Relaxed surfaces of C3Zr2Nb (P63/mmc)

Miller indices refer to the conventional cell with roughly a = 3.3 Å, c = 16.1 Å. A slab's termination, or an adsorbate's site, needn't be the most stable one. Unless it was free, the lattice is the bulk crystal's, which may come from another functional.

A (10-10) slab (24 C, 8 Nb and 16 Zr atoms), relaxed in r2SCAN:
48
Lattice="3.2639 0 0 0 16.1084 0 0 0 29.1333" pbc="T T F"
Nb 0 12.081 7.899
C 1.632 10.727 8.445
C 1.632 13.436 8.445
Zr 0 9.415 9.467
Zr 0 14.747 9.467
C 1.632 0.022 10.301
C 1.632 8.032 10.301
Nb 1.632 12.081 10.374
Zr 0 1.321 11.314
Zr 0 6.733 11.314
C 0 10.739 11.277
C 0 13.423 11.277
C 1.632 2.726 12.194
C 1.632 5.328 12.194
Zr 1.632 9.432 12.232
Zr 1.632 14.73 12.232
C 0 0.028 13.14
Nb 0 4.027 13.068
C 0 8.026 13.14
Nb 0 12.081 13.144
Zr 1.632 1.383 14.121
Zr 1.632 6.671 14.121
C 1.632 10.797 14.101
C 1.632 13.366 14.101
C 0 2.742 15.033
C 0 5.312 15.033
Zr 0 9.437 15.013
Zr 0 14.725 15.013
Nb 1.632 4.027 15.989
C 1.632 8.082 15.993
C 1.632 16.08 15.993
Nb 1.632 12.081 16.066
Zr 0 1.378 16.902
Zr 0 6.676 16.902
C 0 10.781 16.939
C 0 13.382 16.939
Zr 1.632 9.375 17.819
Zr 1.632 14.787 17.819
C 1.632 2.685 17.856
C 1.632 5.369 17.856
Nb 0 4.027 18.759
C 0 8.076 18.832
C 0 16.086 18.832
Zr 1.632 1.361 19.666
Zr 1.632 6.693 19.666
C 0 2.672 20.688
C 0 5.382 20.688
Nb 1.632 4.027 21.234

A (10-12) slab (24 C, 8 Nb and 16 Zr atoms), relaxed in r2SCAN:
48
Lattice="3.2639 0 0 0 17.0716 0 0 0 25.6879" pbc="T T F"
Zr 0 13.297 7.647
Nb 1.632 10.317 7.738
C 0 8.881 7.869
Zr 1.632 7.301 8.417
C 1.632 14.254 8.722
C 0 5.638 8.76
C 0 11.456 8.802
C 0 0.846 9.218
Zr 1.632 4.148 9.294
C 0 2.265 9.615
Nb 0 9.549 10.145
Zr 0 15.363 10.146
Zr 1.632 12.364 10.221
Nb 1.632 1.046 10.45
C 1.632 7.963 10.543
Zr 0 6.402 11.014
C 1.632 4.752 11.427
C 1.632 10.447 11.488
C 0 13.399 11.476
C 1.632 16.206 11.528
Zr 0 3.179 12.024
C 1.632 1.648 12.53
Nb 1.632 8.6 12.759
Zr 0 11.396 12.846
Zr 1.632 14.323 12.841
Nb 0 0.047 12.929
C 0 6.999 13.158
Zr 1.632 5.468 13.664
C 0 9.513 14.16
C 1.632 12.32 14.212
C 0 15.272 14.199
C 0 3.895 14.261
Zr 1.632 2.245 14.674
C 0 0.684 15.145
Nb 0 7.601 15.238
Zr 1.632 10.356 15.542
Zr 0 13.355 15.467
Nb 1.632 16.17 15.542
C 1.632 6.382 16.073
Zr 0 4.499 16.393
C 1.632 7.801 16.47
C 1.632 3.01 16.928
C 1.632 14.263 16.886
C 0 11.465 16.966
Zr 0 1.346 17.271
C 1.632 16.838 17.819
Zr 1.632 12.421 18.04
Nb 0 15.401 17.95

A (1 1 -2 12) slab (60 C, 20 Nb and 40 Zr atoms), relaxed in r2SCAN:
120
Lattice="5.6533 0 0 0 25.3574 0 0 0 24.4114" pbc="T T F"
C 0.845 1.95 7.578
Zr 1.826 4.423 7.585
C 2.688 6.492 7.583
C 4.808 14.628 7.578
Zr 3.828 17.102 7.585
C 2.965 19.17 7.583
Nb 0.145 0.072 7.741
Zr 3.611 8.611 7.679
C 4.509 10.733 7.696
Nb 5.508 12.751 7.741
Zr 2.043 21.289 7.679
C 1.144 23.411 7.696
C 3.93 0.62 8.489
C 0.086 5.078 8.539
C 1.723 13.299 8.489
C 5.567 17.756 8.539
Zr 4.812 2.979 8.623
C 1.859 9.392 8.614
Zr 0.842 15.658 8.623
C 3.794 22.071 8.614
Zr 0.979 7.27 8.707
Nb 2.8 11.423 8.745
Zr 4.675 19.949 8.707
Nb 2.854 24.101 8.745
C 2.854 3.854 9.444
C 2.799 16.533 9.444
Zr 1.942 1.748 9.574
Zr 3.793 6.015 9.554
C 4.684 8.137 9.555
Nb 5.643 10.158 9.6
C 4.661 12.316 9.647
Zr 3.712 14.427 9.574
Zr 1.86 18.694 9.554
C 0.969 20.816 9.555
Nb 0.01 22.837 9.6
C 0.992 24.995 9.647
C 0.01 2.6 10.586
C 5.643 15.279 10.586
Zr 4.735 0.445 10.684
Zr 0.948 4.756 10.695
C 1.878 6.863 10.677
Nb 2.818 8.927 10.714
C 1.879 10.998 10.685
Zr 0.918 13.124 10.684
Zr 4.705 17.434 10.695
C 3.775 19.541 10.677
Nb 2.835 21.606 10.714
C 3.775 23.677 10.685
C 2.834 1.345 11.672
Zr 3.775 3.499 11.695
C 4.705 5.61 11.678
Nb 5.632 7.678 11.7
C 4.712 9.75 11.673
Zr 3.777 11.872 11.688
C 2.819 14.023 11.672
Zr 1.878 16.178 11.695
C 0.948 18.289 11.678
Nb 0.021 20.357 11.7
C 0.941 22.428 11.673
Zr 1.876 24.551 11.688
C 5.646 0.066 12.739
Zr 0.95 2.217 12.723
C 1.886 4.339 12.739
Nb 2.805 6.411 12.712
C 1.878 8.479 12.733
Zr 0.948 10.59 12.716
C 0.008 12.744 12.739
Zr 4.703 14.896 12.723
C 3.768 17.018 12.739
Nb 2.848 19.09 12.712
C 3.775 21.157 12.733
Zr 4.705 23.269 12.716
Zr 3.745 0.965 13.728
C 4.705 3.091 13.727
Nb 5.645 5.162 13.697
C 4.705 7.226 13.734
Zr 3.775 9.333 13.716
Zr 1.908 13.644 13.728
C 0.948 15.77 13.727
Nb 0.009 17.84 13.697
C 0.948 19.905 13.734
Zr 1.878 22.012 13.716
C 2.836 11.489 13.825
C 2.817 24.167 13.825
C 1.835 1.773 14.764
Nb 2.816 3.931 14.811
Zr 4.768 12.341 14.837
C 3.819 14.452 14.764
Nb 2.837 16.61 14.811
Zr 0.885 25.02 14.837
C 1.858 5.952 14.857
Zr 0.967 8.074 14.857
C 3.796 18.631 14.857
Zr 4.687 20.752 14.857
C 0.028 10.235 14.967
C 5.626 22.914 14.967
Nb 5.626 2.666 15.667
Zr 3.805 6.819 15.704
Nb 0.027 15.345 15.667
Zr 1.848 19.498 15.704
C 4.686 4.697 15.797
Zr 1.985 11.11 15.788
C 0.968 17.376 15.797
Zr 3.668 23.788 15.788
C 4.55 0.79 15.922
C 2.913 9.011 15.873
C 1.103 13.469 15.922
C 2.741 21.69 15.873
Nb 2.681 1.338 16.671
C 1.682 3.356 16.716
Zr 0.784 5.478 16.732
Nb 2.972 14.017 16.671
C 3.971 16.035 16.716
Zr 4.869 18.157 16.732
C 5.515 7.597 16.828
Zr 4.652 9.666 16.826
C 3.672 12.139 16.833
C 0.138 20.276 16.828
Zr 1.001 22.344 16.826
C 1.981 24.818 16.833

A (20-21) slab (48 C, 16 Nb and 32 Zr atoms), relaxed in r2SCAN with the first 55 atoms held:
96
Lattice="3.2639 0 0 1.632 32.3405 0 0 0 29.7831" pbc="T T F"
Zr 3.264 17.084 11.726
Nb 1.632 27.835 11.724
Zr 1.632 8.978 11.961
C 1.632 31.846 12.076
Zr 3.264 22.375 12.191
Nb 3.264 3.518 12.428
Zr 1.632 14.269 12.425
C 3.264 26.467 12.55
C 3.264 7.529 12.78
C 1.632 18.362 12.784
C 3.264 29.037 12.775
C 1.632 20.932 13.01
Zr 1.632 0.79 13.134
Nb 3.264 11.541 13.132
Zr 1.632 25.025 13.369
C 3.264 15.553 13.484
Zr 1.632 6.081 13.598
Nb 3.264 19.564 13.836
Zr 1.632 30.316 13.833
C 1.632 10.174 13.958
C 3.264 2.068 14.192
C 1.632 12.744 14.183
C 3.264 23.576 14.188
C 3.264 4.638 14.418
Zr 1.632 16.836 14.542
Nb 3.264 27.588 14.54
Zr 3.264 8.731 14.777
C 3.264 31.599 14.892
Zr 1.632 22.127 15.006
Nb 1.632 3.271 15.244
Zr 3.264 14.022 15.241
C 1.632 26.22 15.365
C 1.632 7.282 15.596
C 3.264 18.115 15.6
C 1.632 28.79 15.591
C 3.264 20.685 15.826
Nb 1.632 11.294 15.947
Zr 3.264 0.543 15.95
Zr 3.264 24.777 16.185
C 1.632 15.306 16.299
Zr 3.264 5.834 16.414
Zr 3.264 30.069 16.649
Nb 1.632 19.317 16.651
C 3.264 9.927 16.773
C 1.632 1.821 17.008
C 3.264 12.497 16.999
C 1.632 23.329 17.003
C 1.632 4.391 17.234
Zr 3.264 16.589 17.358
Nb 1.632 27.341 17.355
Zr 1.632 8.484 17.593
C 1.632 31.352 17.707
Zr 3.264 21.88 17.822
Nb 3.264 3.023 18.059
Zr 1.632 13.775 18.057
Nb 3.264 11.995 7.888
C 1.632 10.566 8.321
C 1.632 13.287 8.545
Zr 3.264 9.209 9.211
Nb 3.264 27.994 9.258
C 1.632 0.078 9.513
Zr 3.264 14.526 9.682
C 1.632 26.585 9.695
C 1.632 7.676 9.949
C 1.632 29.257 9.928
Zr 3.264 1.074 10.281
Nb 1.632 11.778 10.347
C 1.632 15.85 10.617
Zr 3.264 25.243 10.629
Zr 3.264 6.359 10.779
Zr 3.264 30.647 10.917
C 3.264 10.367 11.135
C 1.632 2.91 11.269
C 1.632 23.769 11.333
C 1.632 4.544 11.381
C 3.264 13.039 11.366
C 3.264 26.001 18.133
C 1.632 17.815 18.415
C 3.264 7.078 18.459
C 3.264 28.679 18.466
C 1.632 20.49 18.648
Zr 1.632 0.395 18.734
Zr 1.632 24.492 18.941
Zr 1.632 5.613 19.147
C 3.264 15.004 19.163
Zr 1.632 29.816 19.304
Nb 3.264 19.076 19.431
C 3.264 23.134 19.841
C 3.264 1.54 19.855
C 3.264 4.229 20.088
Zr 1.632 16.329 20.102
Nb 1.632 2.862 20.544
Zr 1.632 21.659 20.565
C 3.264 17.558 21.232
C 3.264 20.271 21.465
Nb 1.632 18.862 21.89

A (10-14) slab (60 C, 20 Nb and 40 Zr atoms), relaxed in r2SCAN:
120
Lattice="6.5279 0 0 0 19.6804 0 0 0 27.3726" pbc="T T F"
Zr 6.466 10.823 7.674
C 1.626 16.429 8.146
C 0.03 8.687 8.409
Zr 1.613 14.09 8.488
C 1.632 17.775 8.825
C 1.508 11.634 8.88
C 1.63 1.675 8.989
C 4.894 1.662 8.991
C 1.656 5.009 8.996
C 4.869 5.003 8.997
C 4.995 11.355 8.974
Zr 3.278 0.09 9.082
Zr 6.509 0.109 9.073
Zr 3.262 3.344 9.101
Zr 0 3.419 9.122
C 4.888 17.941 9.068
Nb 0.014 6.709 9.197
Nb 3.266 6.386 9.28
Nb 3.345 16.504 9.328
Nb 6.44 16.506 9.333
C 3.283 14.359 9.791
C 6.504 14.393 9.838
Zr 1.597 9.428 9.892
Zr 4.944 9.386 9.923
Zr 3.289 12.19 10.458
Zr 6.499 12.224 10.545
C 4.928 7.145 10.588
C 1.615 7.184 10.588
C 0.004 0.097 11.289
C 3.257 0.093 11.292
C 0.017 9.931 11.346
C 3.258 9.945 11.305
Zr 1.629 1.783 11.388
Zr 4.899 1.792 11.39
C 0.003 3.425 11.354
C 3.264 3.398 11.356
Nb 1.686 5.019 11.379
Nb 4.852 5.011 11.388
Nb 4.889 14.82 11.379
C 0.021 16.486 11.431
C 3.238 16.476 11.422
Zr 1.631 18.128 11.417
Nb 1.63 14.845 11.469
Zr 4.895 18.159 11.459
C 1.638 12.719 12.117
C 4.886 12.713 12.11
Zr 0.005 7.71 12.194
Zr 3.262 7.745 12.157
C 0.005 5.516 12.914
C 3.263 5.517 12.912
Zr 1.632 10.577 12.916
Zr 4.896 10.575 12.928
Zr 0.004 0.174 13.687
Zr 3.261 0.173 13.686
C 1.636 1.809 13.683
C 4.895 1.78 13.66
Nb 3.271 3.388 13.705
Nb 6.525 3.395 13.684
C 1.639 8.313 13.688
C 4.889 8.313 13.685
Nb 0.003 13.231 13.688
Nb 3.257 13.237 13.667
C 1.633 14.846 13.712
C 4.891 14.816 13.69
Zr 3.267 16.453 13.687
Zr 6.524 16.452 13.685
C 1.632 18.148 13.671
C 4.896 18.159 13.701
Zr 1.632 6.05 14.445
Zr 4.896 6.049 14.457
C 3.265 11.109 14.461
C 6.523 11.11 14.459
Zr 3.266 8.881 15.215
Zr 6.523 8.916 15.179
C 1.641 3.912 15.263
C 4.89 3.906 15.255
C 6.507 0.14 15.941
Nb 4.898 1.781 15.903
Zr 1.633 18.147 15.913
C 3.29 0.149 15.951
Nb 1.639 1.806 15.994
C 6.511 6.695 16.026
Nb 1.676 11.615 15.985
Nb 4.842 11.607 15.994
C 3.264 13.227 16.016
C 6.525 13.201 16.019
Zr 1.628 14.834 15.982
Zr 4.899 14.843 15.985
Zr 4.897 18.178 15.956
C 3.27 6.681 16.067
C 3.271 16.533 16.081
C 6.524 16.528 16.084
Zr 0.029 4.401 16.828
C 4.913 9.442 16.785
C 1.6 9.48 16.785
Zr 3.239 4.436 16.914
Zr 1.584 7.239 17.45
C 0.024 2.232 17.534
Zr 4.931 7.198 17.481
C 3.245 2.267 17.582
Nb 0.088 0.12 18.04
Nb 3.182 0.122 18.045
Nb 3.262 10.24 18.092
Nb 6.514 9.917 18.176
Zr 0 13.207 18.251
Zr 3.266 13.281 18.272
Zr 0.018 16.517 18.299
Zr 3.25 16.536 18.29
C 1.64 18.366 18.305
C 1.533 5.27 18.399
C 1.659 11.623 18.376
C 4.872 11.617 18.377
C 1.633 14.964 18.381
C 4.898 14.951 18.383
C 5.019 4.992 18.492
C 4.896 18.531 18.547
Zr 4.915 2.536 18.885
C 6.498 7.939 18.963
C 4.902 0.196 19.226
Zr 0.062 5.802 19.699

A (10-13) slab (60 C, 20 Nb and 40 Zr atoms), relaxed in r2SCAN with the first 44 atoms held:
120
Lattice="6.5279 0 0 1.632 18.2041 0 0 0 27.9475" pbc="T T F"
C 1.632 3.177 11.693
C 4.896 3.177 11.693
Zr 3.264 1.524 11.888
Zr 6.528 1.524 11.888
Zr 3.264 13.712 11.915
Zr 6.528 13.712 11.915
C 3.264 18.081 12.086
C 6.528 18.081 12.086
Nb 1.632 16.501 12.318
Nb 4.896 16.501 12.318
C 1.632 8.76 12.502
C 4.896 8.76 12.502
C 3.264 11.62 12.944
C 6.528 11.62 12.944
C 1.632 14.481 13.385
C 4.896 14.481 13.385
Nb 1.632 6.74 13.569
Nb 4.896 6.74 13.569
C 3.264 5.16 13.802
C 6.528 5.16 13.802
Zr 1.632 3.513 13.999
Zr 4.896 3.513 13.999
Zr 3.264 9.529 13.972
Zr 6.528 9.529 13.972
C 3.264 1.86 14.194
C 6.528 1.86 14.194
Zr 1.632 0.208 14.389
Zr 4.896 0.208 14.389
Zr 1.632 12.395 14.416
Zr 4.896 12.395 14.416
C 1.632 16.764 14.587
C 4.896 16.764 14.587
Nb 3.264 15.184 14.82
Nb 6.528 15.184 14.82
C 3.264 7.443 15.004
C 6.528 7.443 15.004
C 1.632 10.304 15.445
C 4.896 10.304 15.445
C 3.264 13.165 15.886
C 6.528 13.165 15.886
Nb 3.264 5.424 16.07
Nb 6.528 5.424 16.07
C 1.632 3.843 16.303
C 4.896 3.843 16.303
C 1.728 11.083 7.773
C 6.533 14.337 8.159
C 3.302 0.395 8.581
C 6.477 7.718 8.742
Nb 1.624 9.376 8.72
C 3.289 7.728 8.752
Nb 4.904 9.139 8.806
Zr 6.656 12.293 8.888
C 1.63 17.707 8.894
Zr 3.218 12.04 9.002
Zr 4.884 6.106 9.062
Zr 1.624 6.17 9.077
C 3.256 4.443 9.165
C 6.52 4.451 9.177
C 6.522 0.88 9.412
Zr 1.625 2.941 9.437
Zr 4.882 2.911 9.446
Zr 4.975 14.984 9.448
Zr 1.514 15.253 9.367
C 3.225 1.247 9.661
Nb 6.41 17.86 9.943
C 3.247 10.101 10.041
C 6.527 10.071 10.011
Nb 3.35 17.838 9.964
C 1.685 12.95 10.315
C 4.91 12.954 10.344
C 3.285 15.791 10.816
C 6.496 15.767 10.842
Nb 3.32 8.055 11.093
Nb 6.47 8.051 11.102
C 4.892 6.435 11.28
C 1.63 6.475 11.273
Zr 6.527 4.841 11.542
Zr 3.259 4.856 11.545
Zr 1.627 10.841 11.531
Zr 4.911 10.866 11.463
Zr 6.522 2.133 16.429
Zr 1.641 8.169 16.423
Zr 3.264 2.196 16.45
Zr 4.891 8.16 16.484
C 1.639 0.558 16.754
C 4.886 0.561 16.755
Zr 3.259 11.075 16.88
Zr 6.537 11.078 16.885
Zr 1.632 17.072 16.865
Zr 4.895 17.086 16.873
C 3.261 15.478 17.115
C 6.53 15.477 17.115
Nb 1.63 13.872 17.308
Nb 4.896 13.862 17.322
C 1.606 6.16 17.54
C 4.912 6.128 17.57
C 3.31 8.961 18.056
C 6.507 8.968 18.06
Nb 1.468 4.016 18.39
Nb 5.036 4.057 18.403
C 1.63 11.806 18.437
C 4.897 11.768 18.407
C 6.521 2.564 18.77
Zr 1.603 0.817 18.964
Zr 4.918 0.819 18.966
C 3.25 2.817 19.01
Zr 3.153 6.648 19.018
Zr 6.612 6.843 18.952
C 1.628 17.488 19.233
C 4.893 17.485 19.241
Zr 4.89 9.782 19.308
Zr 3.264 15.798 19.33
Zr 6.524 15.802 19.331
C 3.249 4.189 19.435
Zr 1.67 9.578 19.398
Nb 3.248 12.726 19.59
Nb 6.55 12.737 19.586
C 1.631 14.205 19.67
C 4.897 14.195 19.653
C 1.628 7.617 20.234
